Relaxed surfaces of CuPdSb2 (P-3m1)

Miller indices refer to the conventional cell with roughly a = 4.2 Å, c = 5.4 Å. A slab's termination, or an adsorbate's site, needn't be the most stable one. Unless it was free, the lattice is the bulk crystal's, which may come from another functional.

A (10-10) slab (4 Cu, 4 Pd and 8 Sb atoms), relaxed in r2SCAN:
16
Lattice="4.1845 0 0 0 5.2857 0 0 0 27.5674" pbc="T T F"
Sb 0 4.089 7.362
Cu 2.092 0.061 8.488
Pd 2.092 2.755 8.463
Sb 0 1.368 9.392
Sb 2.092 4.02 10.887
Cu 0 0.021 11.989
Pd 0 2.659 11.97
Sb 2.092 1.312 13.121
Sb 0 3.973 14.447
Pd 2.092 2.627 15.597
Cu 2.092 5.265 15.579
Sb 0 1.266 16.68
Sb 2.092 3.918 18.175
Pd 0 2.531 19.104
Cu 0 5.225 19.08
Sb 2.092 1.197 20.205

A (10-11) slab (10 Cu, 10 Pd and 20 Sb atoms), relaxed in r2SCAN:
40
Lattice="6.7416 0 0 -2.5973 7.9557 0 0 0 29.2243" pbc="T T F"
Cu 3.818 7.831 7.91
Sb 1.504 7.097 8.383
Sb 2.995 3.185 8.489
Pd 1.948 0.662 8.807
Pd 0.702 4.596 8.818
Sb -1.577 5.935 8.847
Sb -0.296 2.19 8.907
Cu 4.123 1.341 10.106
Cu 2.822 5.33 10.135
Sb 1.751 0.582 11.444
Sb 0.493 4.551 11.506
Pd -0.538 2.023 11.645
Pd -1.811 6.007 11.599
Sb 3.841 3.452 11.813
Sb 2.544 7.428 11.775
Cu 1.54 2.692 13.179
Cu 0.224 6.681 13.178
Sb 5.927 1.937 14.381
Sb 4.625 5.915 14.362
Pd 3.615 3.382 14.644
Pd 2.325 7.36 14.58
Sb 2.61 0.85 14.843
Sb 1.315 4.827 14.862
Cu 0.256 0.095 16.045
Cu -1.026 4.062 16.046
Sb 3.396 3.314 17.449
Sb 2.099 7.29 17.412
Pd 2.333 0.764 17.579
Pd 1.009 4.736 17.625
Sb -1.295 6.192 17.718
Sb 0.045 2.205 17.781
Cu 4.414 1.446 19.118
Cu 3.118 5.413 19.089
Sb 2.091 0.597 20.317
Pd -0.153 2.125 20.418
Sb 0.775 4.808 20.377
Pd -1.504 6.147 20.406
Sb 2.945 7.558 20.735
Sb 4.435 3.646 20.841
Cu 2.121 2.912 21.314

A (20-21) slab (14 Cu, 14 Pd and 28 Sb atoms), relaxed in r2SCAN:
56
Lattice="8.3689 0 0 2.0922 11.1753 0 0 0 26.2781" pbc="T T F"
Sb 2.086 4.098 7.489
Sb 6.299 4.126 7.5
Cu 2.094 11.074 8.002
Pd 4.202 2.548 8.18
Pd 8.372 2.476 8.218
Sb 2.204 0.919 8.643
Sb 6.187 0.922 8.71
Cu 4.189 5.015 8.874
Cu 8.379 4.968 8.909
Sb 2.098 8.823 9.022
Sb 6.285 9.057 9.16
Pd 4.216 7.457 9.874
Pd 8.351 7.454 9.872
Sb 6.283 5.809 10.241
Sb 2.1 5.78 10.251
Cu 4.154 9.966 10.591
Cu 8.403 9.974 10.601
Sb 8.375 2.885 10.827
Sb 4.179 2.951 10.843
Pd 2.108 1.303 11.392
Pd 6.265 1.323 11.449
Sb 2.099 10.847 12.09
Sb 6.273 10.838 12.083
Cu 2.087 3.81 12.308
Cu 6.279 3.871 12.263
Sb 4.19 7.95 12.532
Sb 8.365 7.956 12.526
Pd 2.087 6.319 13.077
Pd 6.282 6.331 13.201
Sb 4.179 4.7 13.746
Sb 8.373 4.694 13.752
Cu 2.089 8.779 14.015
Cu 6.282 8.84 13.97
Sb 2.096 1.812 14.195
Sb 6.27 1.803 14.188
Pd 8.381 0.152 14.829
Pd 4.169 0.171 14.886
Sb 4.19 9.699 15.435
Sb 8.363 9.765 15.451
Cu 4.215 2.684 15.687
Cu 8.335 2.676 15.677
Sb 2.086 6.841 16.038
Sb 6.269 6.87 16.027
Pd 4.153 5.194 16.404
Pd 8.387 5.196 16.406
Sb 2.084 3.593 17.118
Sb 6.271 3.827 17.256
Cu 4.18 7.635 17.404
Cu 8.359 7.682 17.369
Sb 4.073 0.555 17.635
Sb 8.459 0.552 17.569
Pd 4.167 10.102 18.098
Pd 8.366 10.174 18.06
Cu 6.275 1.576 18.276
Sb 2.07 8.524 18.778
Sb 6.283 8.552 18.789

A (10-12) slab (7 Cu, 7 Pd and 14 Sb atoms), relaxed in r2SCAN:
28
Lattice="4.1845 0 0 0 8.9704 0 0 0 27.7889" pbc="T T F"
Sb 2.092 8.602 7.175
Pd 0 1.355 7.55
Cu 2.092 5.841 7.745
Sb 2.092 3.186 7.779
Sb 0 5.795 9.293
Cu 0 3.055 9.558
Pd 2.092 7.575 9.711
Sb 0 0.276 9.949
Sb 2.092 2.87 11.264
Cu 2.092 0.151 11.831
Pd 0 4.596 11.758
Sb 2.092 6.364 12.136
Sb 0 0.007 13.543
Pd 2.092 1.744 13.894
Cu 0 6.229 13.894
Sb 0 3.481 14.246
Sb 2.092 6.094 15.653
Cu 2.092 3.337 15.958
Pd 0 7.862 16.031
Sb 2.092 0.618 16.525
Sb 0 3.212 17.84
Pd 2.092 4.883 18.078
Cu 0 0.433 18.231
Sb 0 6.663 18.496
Sb 2.092 0.302 20.01
Cu 2.092 6.617 20.044
Pd 0 2.133 20.239
Sb 2.092 3.856 20.614
